Relaxed surfaces of Pd4AsSe7 (P21)

Miller indices refer to the conventional cell with roughly a = 8.3 Å, b = 7.3 Å, c = 8.3 Å, beta = 89.0°. A slab's termination, or an adsorbate's site, needn't be the most stable one. Unless it was free, the lattice is the bulk crystal's, which may come from another functional.

A (010) slab (4 As, 16 Pd and 28 Se atoms), relaxed in r2SCAN with the first 24 atoms held:
48
Lattice="8.4207 0 0 -0.1074 8.3997 0 0 0 26.4329" pbc="T T F"
Se 1.054 4.154 5.836
Se 5.305 0.015 5.927
Se 2.089 0.95 5.873
Se 6.201 5.095 5.873
Pd 7.277 7.232 6.56
Pd 3.089 7.276 6.585
Pd 3.122 3.029 6.72
Pd 7.358 3.073 6.681
Se 0.082 0.955 7.198
Se 4.244 5.186 7.233
Se 0.975 6.132 7.153
As 5.25 1.955 7.34
Se 6.282 7.351 9.44
Se 3.011 8.294 9.447
Se 2.147 3.226 9.471
Se 7.298 4.145 9.455
Pd 5.25 1.102 9.963
Pd 1.02 1.085 10.089
Pd 1.004 5.292 10.206
Pd 5.168 5.282 10.228
Se 7.336 2.193 10.779
Se 4.08 3.135 10.843
Se 8.242 7.374 10.823
As 3.087 6.404 10.942
Se 5.303 0.114 12.901
Se 2.032 1.06 12.919
Se 1.015 4.273 12.942
Se 6.167 5.183 12.95
Pd 3.069 7.312 13.471
Pd 7.298 7.322 13.575
Pd 3.157 3.132 13.69
Pd 7.311 3.118 13.687
Se 0.077 1.034 14.298
Se 4.25 5.269 14.342
Se 0.98 6.208 14.281
As 5.228 1.996 14.405
Se 2.15 3.173 16.521
Se 7.318 4.092 16.489
Se 6.309 7.337 16.494
Se 3.031 8.276 16.473
Pd 5.276 1.087 16.972
Pd 1.013 1.027 17.086
Pd 5.139 5.22 17.081
Pd 1.036 5.287 17.102
Se 7.363 2.139 17.83
Se 4.113 3.108 17.849
As 3.119 6.33 17.881
Se 8.293 7.319 17.865

A (010) slab with H added as an adsorbate (4 As, 1 H, 16 Pd and 28 Se atoms), relaxed in r2SCAN with the first 24 atoms held:
49
Lattice="-0.1074 8.3997 0 -8.4207 0 0 0 0 26.4329" pbc="T T F"
Se -1.064 2.14 6.02
Se -4.313 3.11 6.002
As -5.308 6.328 5.972
Se -0.134 7.318 5.983
Pd -7.392 5.286 6.742
Pd -7.415 1.027 6.759
Pd -3.285 5.22 6.764
Pd -3.152 1.086 6.875
Se -6.279 3.172 7.326
Se -1.108 4.094 7.356
Se -2.12 7.335 7.352
Se -5.398 8.276 7.372
As -3.194 1.995 9.44
Se -4.187 5.265 9.539
Se -8.35 1.025 9.559
Se -7.443 6.206 9.603
Pd -5.275 3.118 10.155
Pd -1.111 3.108 10.176
Pd -1.128 7.315 10.294
Pd -5.357 7.298 10.419
Se -3.119 0.106 10.935
Se -6.39 1.049 10.942
Se -7.405 4.255 10.928
Se -2.254 5.173 10.912
As -5.351 6.405 12.989
Se -1.066 2.235 13.132
Se -4.353 3.178 13.062
Se -0.172 7.391 13.129
Pd -3.242 5.309 13.685
Pd -7.391 1.113 13.819
Pd -3.18 1.089 13.765
Pd -7.433 5.302 13.752
Se -5.403 8.331 14.425
Se -6.265 3.25 14.477
Se -1.148 4.16 14.508
Se -2.163 7.398 14.458
H -3.161 1.693 15.629
Se -8.369 1.195 16.892
Se -4.195 5.388 16.875
Se -7.458 6.366 16.856
As -3.178 2.216 17.129
Pd -5.319 3.272 17.494
Pd -1.051 3.304 17.518
Pd -5.341 7.487 17.49
Pd -1.144 7.46 17.517
Se -6.363 1.152 18.215
Se -7.378 4.423 18.241
Se -2.208 5.345 18.233
Se -3.128 0.121 18.286

A (010) slab with H added as an adsorbate (4 As, 1 H, 16 Pd and 28 Se atoms), relaxed in r2SCAN with the first 24 atoms held:
49
Lattice="-0.1074 8.3997 0 -8.4207 0 0 0 0 26.4329" pbc="T T F"
Se -7.367 4.154 5.836
Se -3.116 0.015 5.927
Se -6.332 0.95 5.873
Se -2.22 5.095 5.873
Pd -1.144 7.232 6.56
Pd -5.331 7.276 6.585
Pd -5.299 3.029 6.72
Pd -1.063 3.073 6.681
Se -8.339 0.955 7.198
Se -4.176 5.186 7.233
Se -7.446 6.132 7.153
As -3.171 1.955 7.34
Se -2.138 7.351 9.44
Se -5.409 8.294 9.447
Se -6.274 3.226 9.471
Se -1.123 4.145 9.455
Pd -3.171 1.102 9.963
Pd -7.4 1.085 10.089
Pd -7.417 5.292 10.206
Pd -3.253 5.282 10.228
Se -1.085 2.193 10.779
Se -4.341 3.135 10.843
Se -0.179 7.374 10.823
As -5.334 6.404 10.942
Se -3.121 0.114 12.972
Se -6.402 1.054 12.978
Se -7.42 4.265 13.007
Se -2.244 5.192 13.012
Pd -5.363 7.306 13.503
Pd -1.132 7.333 13.643
Pd -5.265 3.131 13.704
Pd -1.123 3.114 13.722
Se -4.197 5.265 14.344
Se -7.454 6.223 14.325
Se -8.365 1.047 14.363
As -3.208 2.011 14.455
Se -5.299 0.028 16.637
Se -1.125 4.144 16.726
Se -2.117 7.391 16.726
Se -6.306 3.226 16.752
Pd -3.155 1.133 17.228
Pd -7.413 1.085 17.334
Pd -7.457 5.306 17.387
Pd -3.227 5.274 17.367
As -5.329 6.353 17.855
Se -1.074 2.178 18.073
Se -4.303 3.162 18.076
Se -0.147 7.373 18.11
H -5.303 6.916 19.263

A (010) slab with S added as an adsorbate (4 As, 16 Pd, 1 S and 28 Se atoms), relaxed in r2SCAN with the first 24 atoms held:
49
Lattice="-0.1074 8.3997 0 -8.4207 0 0 0 0 26.4329" pbc="T T F"
Se -7.367 4.154 5.836
Se -3.116 0.015 5.927
Se -6.332 0.95 5.873
Se -2.22 5.095 5.873
Pd -1.144 7.232 6.56
Pd -5.331 7.276 6.585
Pd -5.299 3.029 6.72
Pd -1.063 3.073 6.681
Se -8.339 0.955 7.198
Se -4.176 5.186 7.233
Se -7.446 6.132 7.153
As -3.171 1.955 7.34
Se -2.138 7.351 9.44
Se -5.409 8.294 9.447
Se -6.274 3.226 9.471
Se -1.123 4.145 9.455
Pd -3.171 1.102 9.963
Pd -7.4 1.085 10.089
Pd -7.417 5.292 10.206
Pd -3.253 5.282 10.228
Se -1.085 2.193 10.779
Se -4.341 3.135 10.843
Se -0.179 7.374 10.823
As -5.334 6.404 10.942
Se -3.125 0.099 12.891
Se -6.386 1.037 12.936
Se -7.413 4.278 12.945
Se -2.277 5.181 12.947
Pd -5.356 7.293 13.476
Pd -1.134 7.314 13.592
Pd -5.272 3.124 13.662
Pd -1.121 3.104 13.675
Se -8.34 1.022 14.308
Se -7.443 6.209 14.292
As -3.226 1.98 14.39
Se -4.195 5.245 14.35
Se -1.114 4.044 16.289
Se -2.111 7.398 16.384
Se -5.407 8.247 16.632
Se -6.354 3.154 16.717
Pd -3.185 1.146 16.925
Pd -3.24 5.269 17.035
Pd -7.417 0.965 17.22
Pd -7.648 5.136 17.407
Se -1.099 2.169 17.756
Se -4.289 3.172 17.897
Se -0.29 7.292 17.961
As -4.587 6.768 18.405
S -6.37 5.822 19.205

A (010) slab with S added as an adsorbate (4 As, 16 Pd, 1 S and 28 Se atoms), relaxed in r2SCAN with the first 24 atoms held:
49
Lattice="-0.1074 8.3997 0 -8.4207 0 0 0 0 26.4329" pbc="T T F"
Se -7.367 4.154 5.836
Se -3.116 0.015 5.927
Se -6.332 0.95 5.873
Se -2.22 5.095 5.873
Pd -1.144 7.232 6.56
Pd -5.331 7.276 6.585
Pd -5.299 3.029 6.72
Pd -1.063 3.073 6.681
Se -8.339 0.955 7.198
Se -4.176 5.186 7.233
Se -7.446 6.132 7.153
As -3.171 1.955 7.34
Se -2.138 7.351 9.44
Se -5.409 8.294 9.447
Se -6.274 3.226 9.471
Se -1.123 4.145 9.455
Pd -3.171 1.102 9.963
Pd -7.4 1.085 10.089
Pd -7.417 5.292 10.206
Pd -3.253 5.282 10.228
Se -1.085 2.193 10.779
Se -4.341 3.135 10.843
Se -0.179 7.374 10.823
As -5.334 6.404 10.942
Se -3.11 0.095 12.902
Se -6.402 1.036 12.895
Se -7.41 4.255 12.928
Se -2.246 5.168 12.946
Pd -5.35 7.297 13.488
Pd -1.122 7.304 13.587
Pd -5.264 3.109 13.654
Pd -1.111 3.095 13.678
Se -8.339 1.018 14.298
Se -4.173 5.235 14.311
Se -7.445 6.18 14.285
As -3.197 1.975 14.404
Se -5.367 8.312 16.372
Se -6.252 3.142 16.519
Se -1.102 4.05 16.5
Se -2.081 7.297 16.524
Pd -3.131 1.059 16.962
Pd -7.381 0.992 17.055
Pd -7.4 5.236 17.12
Pd -3.226 5.174 17.166
Se -1.039 2.087 17.823
As -5.306 6.257 17.828
Se -4.293 3.057 17.87
Se -0.101 7.296 17.899
S -5.42 6.899 19.789

A (010) slab (4 As, 16 Pd and 28 Se atoms), relaxed in r2SCAN with the first 24 atoms held:
48
Lattice="-0.1074 8.3997 0 -8.4207 0 0 0 0 26.4329" pbc="T T F"
Se -7.367 4.154 5.836
Se -3.116 0.015 5.927
Se -6.332 0.95 5.873
Se -2.22 5.095 5.873
Pd -1.144 7.232 6.56
Pd -5.331 7.276 6.585
Pd -5.299 3.029 6.72
Pd -1.063 3.073 6.681
Se -8.339 0.955 7.198
Se -4.176 5.186 7.233
Se -7.446 6.132 7.153
As -3.171 1.955 7.34
Se -2.138 7.351 9.44
Se -5.409 8.294 9.447
Se -6.274 3.226 9.471
Se -1.123 4.145 9.455
Pd -3.171 1.102 9.963
Pd -7.4 1.085 10.089
Pd -7.417 5.292 10.206
Pd -3.253 5.282 10.228
Se -1.085 2.193 10.779
Se -4.341 3.135 10.843
Se -0.179 7.374 10.823
As -5.334 6.404 10.942
Se -3.12 0.113 12.904
Se -6.391 1.058 12.919
Se -7.407 4.273 12.939
Se -2.256 5.183 12.95
Pd -5.355 7.31 13.47
Pd -1.125 7.321 13.575
Pd -5.265 3.132 13.683
Pd -1.112 3.117 13.686
Se -8.345 1.034 14.298
Se -4.173 5.267 14.34
Se -7.444 6.204 14.283
As -3.196 1.993 14.407
Se -6.273 3.165 16.52
Se -1.105 4.083 16.488
Se -2.115 7.333 16.502
Se -5.393 8.269 16.479
Pd -3.147 1.081 16.981
Pd -7.41 1.019 17.091
Pd -3.284 5.213 17.082
Pd -7.387 5.279 17.101
Se -1.06 2.134 17.834
Se -4.313 3.103 17.854
As -5.305 6.321 17.883
Se -0.13 7.31 17.868
